Relaxed structures from a DFT study of one Ne atom in amorphous Nb2O5

They can include metastable forms, forms that only their symmetry keeps from distorting, and reference structures, such as a clean host or a free molecule. Many lattices were held, and may come from another functional. Learned potentials proposed many of the starting structures, and made any amorphous part.

A cell of the film with one added Ne (30 Nb, 1 Ne and 75 O atoms), relaxed in r2SCAN+rVV10:
106
Lattice="11.51 -0.0138 0.5725 -0.0095 10.7479 0.6406 0.5719 0.6494 11.3502" pbc="T T T"
Nb 3.142 1.656 0.401
O 9.978 1.406 0.722
O 5.3 5.431 0.668
Nb 2.372 6.629 0.769
O 10.524 5.387 0.942
Nb 5.635 3.267 1.036
Ne 7.959 4.985 0.994
Nb 10.125 7.329 0.985
O 3.707 3.322 1.206
O 3.968 7.703 1.367
O 7.366 2.491 1.515
O 0.714 7.02 1.638
O 1.796 1.262 1.653
O 8.186 10.492 1.915
Nb 8.876 1.645 2.234
O 3.055 5.692 2.251
O 6.335 7.516 2.448
Nb 6.664 9.49 2.51
O 5.789 4.51 2.746
Nb 4.883 6.323 2.689
O 9.442 3.351 2.912
O 9.859 7.594 2.898
O 0.891 9.413 3.042
Nb 0.829 0.567 3.148
O 10.676 0.831 3.14
O 5.371 2.176 3.305
Nb 0.142 7.817 3.359
O 5.492 10.439 3.499
O 8.218 5.83 3.735
O 2.942 0.379 3.864
O 8.236 0.984 3.906
O 4.201 7.745 3.995
O 7.797 8.988 4.069
O 0.878 2.172 4.248
Nb 4.587 0.657 4.41
Nb 9.165 4.313 4.469
O 1.278 6.958 4.519
Nb 5.596 3.682 4.573
O 4.968 5.588 4.647
O 10.921 4.799 4.661
Nb 8.46 7.419 4.732
O 7.399 3.317 4.95
O 4.133 2.518 5.231
O 10.206 8.128 5.321
O 1.755 4.505 5.457
O 0.446 10.275 5.505
O 6.74 7.319 5.723
Nb 4.863 7.407 5.69
O 6.432 0.595 5.791
Nb 8.272 1.236 5.803
O 9.741 2.794 5.752
O 4.777 9.42 5.833
Nb 11.713 3.373 6.011
O 8.873 5.894 6.175
Nb 1.313 6.138 6.333
O 5.491 3.928 6.628
O 4.142 0.633 6.664
O 3.274 6.605 6.662
O 0.418 7.753 6.776
O 9.356 10.59 6.911
O 0.547 2.564 7.075
Nb 4.442 2.534 7.262
O 11.135 5.171 7.263
Nb 10.918 9.344 7.27
O 7.88 1.934 7.578
Nb 5.409 9.881 7.689
O 2.832 3.199 7.805
O 4.975 7.954 7.794
Nb 9.334 5.864 8.023
O 9.429 8.012 8.147
O 7.181 9.562 8.236
O 8.539 4.26 8.432
O 1.668 5.924 8.36
O 2.509 8.596 8.636
Nb 3.37 6.825 8.745
O 5.54 2.25 8.806
Nb 1.34 2.417 8.859
O 11.566 9.895 8.906
O 4.785 5.555 8.968
O 1.915 0.625 9.119
Nb 7.365 2.844 9.134
O 7.716 6.585 9.155
O 4.83 10.141 9.464
O 11.055 1.496 9.642
O 10.451 5.942 9.613
Nb 8.218 8.672 9.568
Nb 1.384 9.531 9.787
O 0.53 3.82 9.885
Nb 6.07 6.363 10.172
O 8.939 10.226 10.234
O 8.335 1.905 10.316
O 2.807 2.789 10.267
O 4.313 7.551 10.381
O 6.713 4.38 10.456
O 6.593 8.266 10.524
Nb 11.936 5.66 10.659
O 2.398 6.08 10.696
Nb 9.935 0.722 10.813
O 11.968 7.808 10.786
O 2.603 9.105 11.258
Nb 4.829 9.683 11.304
O 9.172 7.971 11.406
O 5.734 2.24 11.695
O 11.165 9.916 11.838
O 3.962 11.16 11.957
O 6.425 10.248 12.121

A cell of the film with one added Ne (30 Nb, 1 Ne and 75 O atoms), relaxed in r2SCAN+rVV10:
106
Lattice="11.51 -0.0138 0.5725 -0.0095 10.7479 0.6406 0.5719 0.6494 11.3502" pbc="T T T"
O 5.178 1.588 0.363
Nb 3.152 1.66 0.394
O 9.985 1.397 0.708
O 5.361 5.446 0.659
Nb 2.344 6.624 0.761
O 10.419 5.359 0.914
Nb 5.654 3.28 1.018
Nb 10.055 7.292 0.973
O 3.708 3.34 1.155
O 3.949 7.701 1.358
O 7.411 2.597 1.478
O 0.677 6.979 1.632
O 1.837 1.228 1.661
Ne 0.794 3.836 1.77
O 8.149 10.541 1.903
Nb 8.89 1.673 2.215
O 3.055 5.682 2.226
O 6.315 7.533 2.463
Nb 6.645 9.509 2.502
O 5.764 4.508 2.738
Nb 4.873 6.326 2.68
O 9.462 3.36 2.916
O 9.823 7.587 2.883
O 0.858 9.397 3.023
Nb 0.829 0.552 3.141
O 10.685 0.851 3.118
O 5.371 2.17 3.299
O 5.454 10.434 3.489
O 8.193 5.823 3.714
O 2.923 0.372 3.884
O 8.233 1.002 3.873
Nb 11.622 7.786 3.917
O 4.161 7.734 3.99
O 7.79 9.009 4.048
O 0.862 2.158 4.246
Nb 4.575 0.658 4.408
Nb 9.15 4.321 4.469
O 1.255 6.953 4.508
Nb 5.584 3.68 4.563
O 4.959 5.588 4.639
O 10.905 4.804 4.664
Nb 8.428 7.422 4.704
O 7.386 3.313 4.939
O 4.117 2.523 5.221
O 10.177 8.116 5.302
O 1.734 4.495 5.45
O 0.428 10.259 5.488
O 9.725 2.791 5.745
O 6.716 7.333 5.698
Nb 4.834 7.402 5.68
O 6.424 0.572 5.753
Nb 8.254 1.23 5.777
O 4.747 9.413 5.828
Nb 11.692 3.358 6.008
O 8.847 5.894 6.15
Nb 1.289 6.128 6.32
O 5.479 3.928 6.622
O 4.142 0.639 6.655
O 3.247 6.596 6.655
O 0.391 7.743 6.764
O 9.34 10.588 6.888
O 0.53 2.555 7.072
O 11.109 5.162 7.248
Nb 4.426 2.538 7.257
Nb 10.897 9.334 7.26
O 7.847 1.927 7.551
Nb 5.39 9.869 7.678
O 2.811 3.189 7.807
O 4.947 7.943 7.788
Nb 9.312 5.862 7.998
O 9.405 8.009 8.129
O 7.164 9.562 8.216
O 1.636 5.91 8.349
O 8.517 4.257 8.402
Nb 3.338 6.809 8.74
O 2.471 8.577 8.65
O 5.517 2.252 8.806
Nb 1.321 2.406 8.862
O 11.543 9.884 8.897
O 4.752 5.54 8.968
O 1.885 0.609 9.121
Nb 7.348 2.843 9.11
O 7.685 6.583 9.124
O 4.8 10.125 9.446
O 11.031 1.484 9.632
O 10.429 5.938 9.585
Nb 8.193 8.666 9.55
Nb 1.344 9.518 9.795
O 0.498 3.813 9.876
Nb 6.053 6.359 10.155
O 8.916 10.21 10.229
O 8.322 1.903 10.289
O 2.774 2.774 10.273
O 6.7 4.378 10.43
O 4.285 7.526 10.384
O 6.556 8.271 10.487
Nb 11.896 5.65 10.651
O 2.353 6.078 10.689
Nb 9.91 0.715 10.805
O 11.92 7.792 10.793
O 2.571 9.099 11.264
Nb 4.819 9.671 11.29
O 9.094 7.928 11.406
O 11.111 9.894 11.83
O 3.971 11.163 11.923
O 6.419 10.232 12.106

A cell of the film with one added Ne (30 Nb, 1 Ne and 75 O atoms), relaxed in r2SCAN+rVV10:
106
Lattice="11.51 -0.0138 0.5725 -0.0095 10.7479 0.6406 0.5719 0.6494 11.3502" pbc="T T T"
O 5.164 1.573 0.404
Nb 3.147 1.664 0.418
O 9.992 1.396 0.735
O 5.388 5.441 0.691
Nb 2.387 6.623 0.782
O 10.525 5.379 0.937
Nb 10.116 7.306 0.998
Nb 5.646 3.259 1.063
O 3.711 3.349 1.178
O 3.986 7.698 1.379
O 7.37 2.503 1.568
O 1.827 1.258 1.684
O 0.731 6.998 1.657
O 8.187 10.504 1.931
Nb 8.892 1.635 2.252
O 3.088 5.683 2.253
O 6.357 7.524 2.469
Nb 6.671 9.497 2.53
Nb 4.912 6.323 2.7
O 5.802 4.506 2.765
O 9.47 3.342 2.916
O 9.872 7.582 2.911
O 0.906 9.404 3.045
Nb 0.841 0.555 3.169
O 10.691 0.82 3.15
O 5.354 2.182 3.317
Nb 0.159 7.809 3.369
O 5.501 10.442 3.527
O 8.229 5.822 3.738
O 2.947 0.366 3.898
O 8.252 0.973 3.919
O 4.223 7.746 4.004
O 7.82 8.989 4.078
O 0.887 2.166 4.255
Nb 4.593 0.657 4.432
Nb 9.182 4.308 4.469
O 1.303 6.959 4.53
Nb 5.607 3.68 4.591
O 10.936 4.798 4.66
O 4.987 5.587 4.661
Nb 8.476 7.415 4.734
O 7.41 3.309 4.951
O 4.144 2.516 5.256
O 10.223 8.12 5.327
O 1.775 4.497 5.462
O 0.456 10.258 5.514
O 6.76 7.319 5.729
Nb 4.883 7.407 5.698
O 6.445 0.591 5.802
Nb 8.286 1.234 5.815
O 9.755 2.794 5.758
O 4.786 9.416 5.853
Nb 11.726 3.37 6.021
O 8.892 5.888 6.179
Nb 1.337 6.131 6.336
O 5.508 3.924 6.647
O 4.158 0.631 6.685
O 3.297 6.605 6.663
O 0.421 7.734 6.789
O 9.376 10.596 6.928
O 0.563 2.549 7.077
Nb 4.458 2.532 7.285
O 11.158 5.152 7.258
Nb 10.925 9.328 7.285
O 7.89 1.944 7.581
Nb 5.424 9.879 7.705
O 2.843 3.19 7.826
O 4.998 7.945 7.81
Nb 9.366 5.865 8.022
O 9.418 8.018 8.127
O 7.195 9.573 8.253
O 1.707 5.914 8.36
O 8.583 4.26 8.464
O 2.53 8.589 8.652
O 5.556 2.247 8.829
Nb 3.405 6.816 8.75
Nb 1.342 2.411 8.87
O 11.577 9.876 8.92
O 4.808 5.542 8.982
O 1.915 0.617 9.134
Nb 7.384 2.846 9.145
O 7.743 6.572 9.18
O 4.838 10.131 9.478
O 11.055 1.49 9.649
O 10.536 6.029 9.556
Nb 8.227 8.662 9.577
Nb 1.403 9.519 9.797
O 0.514 3.833 9.862
Nb 6.097 6.355 10.191
O 8.334 1.888 10.325
O 2.783 2.783 10.29
O 8.95 10.203 10.262
O 4.334 7.526 10.402
O 6.703 4.357 10.471
O 6.602 8.268 10.524
Nb 11.968 5.671 10.656
O 2.406 6.073 10.707
Nb 9.947 0.71 10.83
O 11.988 7.816 10.82
Ne 9.285 4.483 11.208
O 2.625 9.098 11.275
Nb 4.835 9.685 11.32
O 9.158 7.917 11.426
O 11.151 9.904 11.863
O 3.968 11.167 11.954
O 6.431 10.245 12.142

A cell of the film with one added Ne (30 Nb, 1 Ne and 75 O atoms), relaxed in r2SCAN+rVV10:
106
Lattice="11.3899 -0.5111 0.0413 -0.4884 11.5831 0.5263 0.0426 0.534 10.9137" pbc="T T T"
O 10.021 0.431 0.271
O 3.233 2.212 0.835
O 10.059 7.058 0.832
O 7.426 7.284 0.831
Nb 0.557 8.473 0.789
O 2.589 4.68 0.881
O 0.865 6.57 0.949
O 7.324 -0.007 0.988
O -0.029 3.903 1.115
O 8.521 4.838 1.239
Nb 10.416 5.069 1.229
Nb 3.049 6.434 1.194
O 4.879 6.381 1.249
Nb 6.647 5.41 1.252
O 2.509 8.486 1.43
O 4.937 9.681 1.399
Nb 1.66 3.036 1.528
O 5.869 3.764 1.674
Nb 8.905 -0.159 1.828
O 8.969 9.591 1.84
O 5.503 1.167 2.278
O 0.122 9.067 2.545
O 0.763 1.546 2.588
Nb 5.29 10.936 2.819
O 9.005 1.271 3.023
O 10.598 5.361 3.064
O 2.77 6.377 3.116
O 3.285 10.691 3.14
O 2.09 3.675 3.224
O 6.704 5.868 3.17
Nb 5.484 2.796 3.349
O 8.739 7.618 3.34
O 7.09 10.357 3.603
Nb 10.181 8.612 3.901
O 4.588 4.367 3.965
O 9.895 10.503 4.097
Nb 0.379 0.771 4.227
O 7.099 2.827 4.18
O 4.109 1.881 4.391
Nb 2.857 5.041 4.39
Nb 7.428 6.827 4.55
O 5.842 8.219 4.64
O 9.962 3.487 4.762
O 5.003 10.741 4.802
Nb 8.818 2.017 4.928
O 1.019 10.774 4.892
Nb 10.662 5.278 5.037
Nb 2.927 10.446 4.961
O 1.089 5.417 5.114
O 10.833 7.328 5.079
O 7.672 0.341 5.206
O 10.333 0.893 5.338
O 8.695 5.729 5.278
O 1.579 1.634 5.441
O 3.195 8.71 5.521
O 8.242 8.636 5.615
Nb 6.792 10.189 5.586
O 3.784 6.195 5.743
Nb 3.34 1.735 6.174
Nb 4.812 7.765 6.175
O 3.04 3.861 6.314
O 6.506 6.61 6.33
O 5.309 2.263 6.621
O 3.114 11.459 6.591
O 8.126 2.48 6.684
O 10.658 5.001 7.035
O 5.487 9.49 6.966
O 10.411 9.207 7.245
O 7.805 10.203 7.474
Nb 3.58 5.116 7.643
Nb 8.679 8.375 7.57
O 5.472 4.573 7.733
Nb 6.573 2.571 7.831
O 1.525 9.565 7.835
O 2.094 6.422 7.87
O 8.641 6.456 7.989
O 4.704 6.916 8.009
O 3.049 1.715 8.117
O 6.776 0.619 8.225
O 0.106 0.461 8.399
Nb 6.648 6.086 8.394
O 7.718 4.228 8.524
Nb 9.648 4.589 8.506
O 6.987 8.125 8.62
O 10.237 2.737 8.84
Nb 1.96 8.019 8.807
Nb -0.114 10.147 8.874
Nb 6.379 10.337 8.856
O 3.213 4.16 9.17
O 9.399 8.855 9.336
O 5.415 2.535 9.518
O 0.277 8.128 9.55
O 4.609 9.916 9.505
Nb 11.103 1.339 9.713
Nb 3.631 2.313 9.868
O 10.285 5.293 10.023
O 6.42 5.861 10.193
O 3.155 7.775 10.238
O 1.678 10.014 10.269
O 7.451 10.217 10.33
O 1.265 2.463 10.368
O 3.777 0.428 10.49
Ne 7.935 2.954 10.943
O 10.788 9.84 10.934
Nb 3.561 10.2 11.045
Nb 8.751 8.997 11.277

A cell of the film with one added Ne (30 Nb, 1 Ne and 75 O atoms), relaxed in r2SCAN+rVV10:
106
Lattice="11.3899 -0.5111 0.0413 -0.4884 11.5831 0.5263 0.0426 0.534 10.9137" pbc="T T T"
O 10.048 0.451 0.279
O 3.211 2.178 0.841
O 10.051 7.036 0.825
O 7.428 7.267 0.826
Nb 0.553 8.45 0.791
O 2.6 4.679 0.886
O 0.867 6.556 0.947
O 7.329 0.054 0.974
O -0.026 3.907 1.112
O 8.508 4.794 1.21
Nb 10.404 5.061 1.234
Nb 6.648 5.395 1.238
Nb 3.056 6.444 1.204
O 4.879 6.387 1.253
O 2.51 8.484 1.431
O 4.945 9.696 1.384
Nb 1.666 3.058 1.53
Ne 1.06 11.287 1.613
O 5.845 3.764 1.676
Nb 8.903 -0.136 1.811
O 8.942 9.609 1.816
O 5.49 1.177 2.282
O 0.725 1.623 2.644
O 0.097 8.996 2.56
Nb 5.291 10.95 2.812
O 9.011 1.271 3.037
O 10.575 5.356 3.063
O 2.779 6.381 3.122
O 3.299 10.686 3.137
O 2.125 3.685 3.226
O 6.71 5.864 3.154
O 8.736 7.625 3.331
Nb 5.478 2.805 3.36
O 7.091 10.377 3.589
Nb 10.176 8.6 3.926
O 4.607 4.379 3.994
O 9.917 10.499 4.089
Nb 0.364 0.785 4.248
O 7.099 2.826 4.181
O 4.104 1.886 4.397
Nb 2.864 5.044 4.399
Nb 7.426 6.824 4.539
O 5.843 8.223 4.631
O 9.968 3.477 4.761
O 5.01 10.749 4.797
Nb 8.812 2.02 4.932
O 1.036 10.794 4.876
Nb 10.659 5.27 5.048
Nb 2.933 10.454 4.961
O 1.087 5.418 5.103
O 10.821 7.316 5.109
O 7.666 0.345 5.216
O 8.684 5.718 5.266
O 10.319 0.884 5.366
O 1.575 1.633 5.468
O 3.197 8.718 5.523
O 8.248 8.635 5.604
Nb 6.796 10.193 5.575
O 3.78 6.207 5.75
Nb 3.34 1.735 6.183
Nb 4.816 7.771 6.17
O 3.042 3.868 6.318
O 6.505 6.615 6.322
O 5.308 2.258 6.636
O 3.121 11.46 6.597
O 8.122 2.505 6.688
O 10.648 4.985 7.029
O 5.494 9.496 6.957
O 10.409 9.211 7.243
O 7.81 10.198 7.466
Nb 3.589 5.122 7.644
Nb 8.68 8.37 7.562
O 5.485 4.574 7.721
Nb 6.576 2.569 7.844
O 1.521 9.559 7.836
O 2.094 6.416 7.875
O 8.634 6.441 7.979
O 4.708 6.92 8.006
O 3.048 1.725 8.124
O 6.782 0.617 8.227
O 0.116 0.452 8.418
Nb 6.648 6.084 8.391
Nb 9.639 4.584 8.511
O 7.714 4.214 8.587
O 6.989 8.122 8.609
O 10.224 2.73 8.823
Nb 1.961 8.014 8.809
Nb 6.383 10.333 8.847
Nb -0.116 10.137 8.879
O 3.237 4.171 9.177
O 9.396 8.841 9.329
O 5.426 2.546 9.533
O 4.614 9.898 9.49
O 0.277 8.118 9.55
Nb 11.111 1.354 9.705
Nb 3.638 2.319 9.869
O 10.297 5.286 10.014
O 6.388 5.872 10.188
O 3.158 7.777 10.241
O 1.268 2.507 10.34
O 1.675 10.008 10.273
O 7.449 10.207 10.323
O 3.811 0.421 10.447
O 10.778 9.81 10.935
Nb 3.569 10.191 11.029
Nb 8.748 8.99 11.274

A cell of the film with one added Ne (30 Nb, 1 Ne and 75 O atoms), relaxed in r2SCAN+rVV10:
106
Lattice="11.3899 -0.5111 0.0413 -0.4884 11.5831 0.5263 0.0426 0.534 10.9137" pbc="T T T"
O 10.055 0.422 0.284
O 3.216 2.201 0.79
O 10.054 7.055 0.818
O 7.425 7.278 0.808
Nb 0.553 8.467 0.765
O 2.589 4.677 0.85
O 0.86 6.568 0.928
O 7.333 0.057 0.959
O -0.033 3.907 1.093
O 8.516 4.817 1.188
Nb 10.411 5.069 1.221
Nb 6.652 5.412 1.214
Nb 3.048 6.433 1.166
O 4.874 6.383 1.246
O 2.511 8.487 1.4
O 4.942 9.711 1.355
Nb 1.654 3.033 1.49
O 5.878 3.762 1.63
Nb 8.902 -0.144 1.81
O 8.937 9.602 1.802
O 5.495 1.188 2.249
O 0.76 1.539 2.543
O 0.121 9.064 2.522
Nb 5.288 10.96 2.781
O 9.023 1.277 3.017
O 10.584 5.355 3.054
O 6.729 5.863 3.136
O 2.743 6.37 3.087
O 3.281 10.706 3.096
O 2.092 3.662 3.192
Nb 5.511 2.818 3.317
O 8.763 7.63 3.325
O 7.083 10.375 3.567
O 4.594 4.383 3.915
Nb 10.205 8.611 3.901
O 9.89 10.499 4.071
Nb 0.383 0.766 4.186
O 7.123 2.843 4.158
O 4.157 1.895 4.368
Nb 2.854 5.027 4.35
Nb 7.437 6.83 4.519
O 5.844 8.218 4.597
O 9.967 3.486 4.752
O 1.003 10.744 4.846
O 4.999 10.74 4.758
Nb 8.829 2.018 4.916
Nb 2.915 10.437 4.911
Nb 10.667 5.276 5.039
O 1.09 5.395 5.104
O 10.847 7.318 5.079
O 7.671 0.346 5.186
O 10.358 0.898 5.319
O 8.697 5.736 5.259
O 1.631 1.605 5.352
O 3.191 8.702 5.463
O 8.236 8.642 5.59
Nb 6.785 10.194 5.553
O 3.779 6.197 5.702
Nb 3.379 1.721 6.133
Nb 4.809 7.765 6.127
O 3.079 3.853 6.258
O 6.503 6.616 6.296
O 3.124 11.442 6.541
O 5.329 2.248 6.613
O 8.14 2.491 6.676
O 5.48 9.491 6.923
O 10.625 4.98 7.029
Ne 0.685 3.193 7.183
O 10.401 9.206 7.221
O 7.798 10.205 7.447
Nb 8.667 8.379 7.545
Nb 3.582 5.118 7.593
O 5.468 4.577 7.697
Nb 6.59 2.558 7.829
O 2.087 6.42 7.831
O 1.514 9.566 7.809
O 8.616 6.452 7.976
O 4.693 6.922 7.966
O 3.059 1.703 8.071
O 6.787 0.615 8.213
O 0.075 0.463 8.387
Nb 6.625 6.091 8.367
Nb 9.615 4.604 8.515
O 7.687 4.225 8.562
O 6.971 8.136 8.591
Nb 1.95 8.013 8.775
Nb 6.373 10.325 8.833
O 10.109 2.738 8.909
Nb -0.122 10.151 8.853
O 3.203 4.157 9.117
O 9.389 8.855 9.31
O 5.409 2.538 9.5
O 0.27 8.127 9.522
O 4.595 9.917 9.47
Nb 11.074 1.354 9.697
Nb 3.621 2.318 9.822
O 10.299 5.315 10.004
O 6.376 5.89 10.165
O 3.144 7.763 10.208
O 1.668 10.012 10.243
O 1.246 2.498 10.312
O 7.436 10.21 10.309
O 3.758 0.43 10.448
O 10.78 9.831 10.912
Nb 3.553 10.207 11.014
Nb 8.749 8.998 11.256

A cell of the film with one added Ne (30 Nb, 1 Ne and 75 O atoms), relaxed in r2SCAN+rVV10:
106
Lattice="11.3899 -0.5111 0.0413 -0.4884 11.5831 0.5263 0.0426 0.534 10.9137" pbc="T T T"
O 10.02 0.508 0.269
O 3.315 2.2 0.786
O 2.632 4.669 0.825
Nb 0.552 8.444 0.792
O 10.066 7.046 0.883
O 7.441 7.266 0.852
O 7.297 0.114 0.99
O 0.864 6.548 0.991
O 0.044 3.913 1.104
O 8.535 4.781 1.211
Nb 6.708 5.402 1.241
Nb 3.086 6.416 1.189
Nb 10.448 5.05 1.297
O 4.903 6.378 1.29
O 2.522 8.461 1.43
O 4.939 9.739 1.386
Nb 1.746 3.003 1.465
O 5.883 3.786 1.708
Nb 8.873 -0.085 1.827
O 8.879 9.675 1.758
O 5.474 1.214 2.325
O 0.928 1.428 2.488
O 0.16 9.098 2.545
Nb 5.271 10.995 2.817
O 9.008 1.323 3.047
O 2.298 3.603 3.149
O 10.536 5.287 3.132
O 2.75 6.332 3.113
O 3.252 10.721 3.123
O 6.843 5.885 3.162
Nb 5.516 2.86 3.394
O 8.873 7.735 3.39
Ne -0.097 3.344 3.575
O 7.067 10.419 3.595
Nb 10.334 8.661 3.987
O 9.887 10.54 4.049
Nb 0.412 0.756 4.146
O 4.673 4.429 4.051
O 7.119 2.845 4.24
O 4.147 1.925 4.423
Nb 2.869 5.001 4.38
Nb 7.47 6.92 4.529
O 5.853 8.232 4.621
O 4.967 10.732 4.787
Nb 2.897 10.41 4.929
O 0.94 10.687 4.867
Nb 8.796 1.999 5.017
O 9.716 3.624 5.101
O 1.062 5.259 5.061
O 10.961 7.32 5.134
O 7.63 0.348 5.217
Nb 10.668 5.316 5.158
O 10.373 0.943 5.272
O 1.604 1.603 5.365
O 8.757 5.937 5.363
O 3.199 8.68 5.454
O 8.216 8.7 5.635
Nb 6.753 10.196 5.588
O 3.738 6.194 5.747
Nb 3.351 1.715 6.156
Nb 4.815 7.734 6.159
O 3.045 3.837 6.31
O 6.498 6.603 6.294
O 3.079 11.427 6.544
O 5.304 2.228 6.656
O 8.122 2.311 6.812
O 5.45 9.469 6.95
O 10.748 5.141 7.131
O 10.387 9.211 7.245
O 7.762 10.212 7.494
Nb 3.578 5.101 7.633
Nb 8.647 8.383 7.573
O 5.478 4.553 7.734
O 1.499 9.538 7.834
Nb 6.56 2.547 7.875
O 2.091 6.402 7.875
O 8.626 6.458 8.022
O 4.705 6.895 7.992
O 3.03 1.681 8.092
O 6.692 0.572 8.28
O 0.092 0.45 8.432
Nb 6.644 6.067 8.389
O 7.739 4.21 8.536
Nb 9.668 4.627 8.539
O 6.957 8.111 8.605
O 10.303 2.777 8.813
Nb 1.935 7.994 8.815
Nb -0.131 10.135 8.88
Nb 6.336 10.307 8.874
O 3.21 4.13 9.145
O 9.376 8.864 9.335
O 4.558 9.853 9.506
O 5.431 2.517 9.553
O 0.251 8.101 9.556
Nb 11.117 1.367 9.715
Nb 3.636 2.28 9.831
O 10.276 5.293 10.064
O 6.415 5.859 10.188
O 3.136 7.721 10.237
O 1.662 9.97 10.268
O 7.403 10.175 10.342
O 1.3 2.454 10.372
O 3.734 0.406 10.459
O 10.777 9.808 10.944
Nb 3.552 10.185 11.055
Nb 8.754 9.004 11.286

A cell of the film with one added Ne (30 Nb, 1 Ne and 75 O atoms), relaxed in r2SCAN+rVV10:
106
Lattice="11.7496 0.6329 -0.6674 0.645 11.8443 -0.1247 -0.666 -0.1258 11.2873" pbc="T T T"
O 1.823 0.999 0.189
Nb 10.327 3.895 0.166
O 3.139 9.543 0.239
Nb 5.343 5.59 0.382
Nb 11.431 10.802 0.442
Nb 6.352 12.006 0.427
O 4.511 1.612 0.549
O 11.748 6.791 0.591
O 11.189 2.204 0.669
O 8.973 5.086 0.801
O 8.005 10.639 0.9
O 3.883 4.346 1.006
Nb 8.544 8.784 1.185
O 10.523 9.317 1.222
O 4.381 6.933 1.273
O 6.574 4.9 1.511
Nb 3.022 8.244 1.462
O 7.239 7.569 1.648
O 5.403 10.942 1.623
Nb 3.64 2.717 1.825
O 1.232 10.905 1.935
O 10.333 11.958 1.94
Nb 1.031 0.919 2.027
O 11.046 4.274 2.005
O 6.774 1.041 2.114
O 1.799 2.961 2.105
O 9.594 7.285 2.318
Nb 8.141 5.884 2.363
Nb 11.636 7.615 2.374
O 1.385 8.036 2.426
Nb 8.672 11.696 2.577
O 2.989 0.712 2.703
O 3.886 9.167 2.895
O 8.369 9.794 3.228
O 4.68 2.913 3.35
Nb 4.409 10.912 3.312
O 8.946 4.9 3.732
O 0.603 1.542 3.814
O 6.75 6.251 3.783
O 0.607 5.558 3.863
Nb 0.579 3.445 3.968
O 11.474 8.695 4.044
O 5.968 10.766 4.26
O 8.59 12.041 4.491
O 2.453 3.777 4.678
O 2.942 10.88 4.689
O 11.266 4.074 4.86
Nb 7.665 9.977 5.076
Nb 4.141 3.228 5.192
Nb 9.477 4.253 5.518
O 5.24 4.752 5.5
Nb 6.237 6.362 5.538
O 7.092 8.347 5.472
O 3.608 1.374 5.605
O 8.733 2.593 5.615
O 4.646 7.389 5.745
O 5.976 2.252 5.795
Nb 11.206 9.215 5.814
O 9.51 9.9 5.865
O 8.123 5.753 6.135
Nb 7.364 1.233 6.17
O 10.562 7.375 6.259
O 0.55 10.183 6.32
Nb 2.411 10.56 6.407
O 7.154 11.235 6.504
O 2.895 8.799 6.766
O 3.632 3.271 7.205
O 10.101 4.74 7.214
O 4.259 11.035 7.228
O 1.538 0.489 7.447
Nb 3.395 1.243 7.484
Nb 9.454 6.59 7.523
Nb 4.148 7.555 7.631
O 5.912 6.494 7.686
O 7.97 1.391 7.929
O 3.26 5.853 7.868
O 8.236 7.984 7.888
O 5.028 0.954 8.312
Ne 6.468 3.743 8.296
O 0.398 8.387 8.262
O 5.583 8.877 8.332
Nb 6.007 10.771 8.372
O 11.112 1.893 8.651
Nb 2.976 4.219 8.825
O 10.697 7.021 8.999
O 7.694 11.018 9.03
O 2.404 2.174 9.066
O 8.226 5.777 9.134
Nb 7.039 7.119 9.204
O 3.089 8.094 9.219
O 1.688 10.648 9.223
Nb 0.978 0.769 9.581
O 1.432 4.712 9.74
Nb 1.455 8.848 9.737
Nb 7.887 0.982 9.797
O 4.321 4.329 10.024
O 5.215 10.983 10.112
O 8.554 2.697 10.35
O 10.932 4.516 10.371
O 5.613 6.555 10.429
O 9.834 11.792 10.532
O 7.812 8.24 10.681
O 6.392 1.131 10.801
Nb 0.086 5.662 10.863
O -0.141 9.223 11.012
O 1.364 7.099 11.116
